Relaxed crystal structures

GaBi (P4/nmm), relaxed in r2SCAN+rVV10:
{"group": "P4/nmm", "origin": 1, "cell": {"a": 4.405, "c": 5.702}, "sites": [["Ga", "2a", 0, 0, 0], ["Bi", "2c", 0, 0.5, 0.3224]]}

GaBi (P4/nmm), relaxed in r2SCAN+rVV10:
{"group": "P4/nmm", "origin": 1, "cell": {"a": 3.239, "c": 10.251}, "sites": [["Ga", "2c", 0, 0.5, 0.0665], ["Bi", "2c", 0, 0.5, 0.3333]]}

GaBi (Pbcm), relaxed in r2SCAN+rVV10:
{"group": "Pbcm", "cell": {"a": 10.124, "b": 4.647, "c": 4.578}, "sites": [["Ga", "4d", 0.065, 0.0931, 0.25], ["Bi", "4d", 0.3313, -0.0307, 0.25]]}

Ga3Bi (Pbcm), relaxed in r2SCAN+rVV10:
{"group": "Pbcm", "cell": {"a": 17.702, "b": 4.582, "c": 4.529}, "sites": [["Ga", "4d", 0.0389, 0.0909, 0.25], ["Ga", "4d", 0.1711, -0.0902, 0.25], ["Ga", "4d", 0.2478, 0.4099, 0.25], ["Bi", "4d", 0.4005, 0.527, 0.25]]}

GaSb (Pbcm), relaxed in r2SCAN+rVV10:
{"group": "Pbcm", "cell": {"a": 9.947, "b": 4.574, "c": 4.421}, "sites": [["Ga", "4d", 0.0689, 0.0877, 0.25], ["Sb", "4d", 0.3293, -0.0432, 0.25]]}
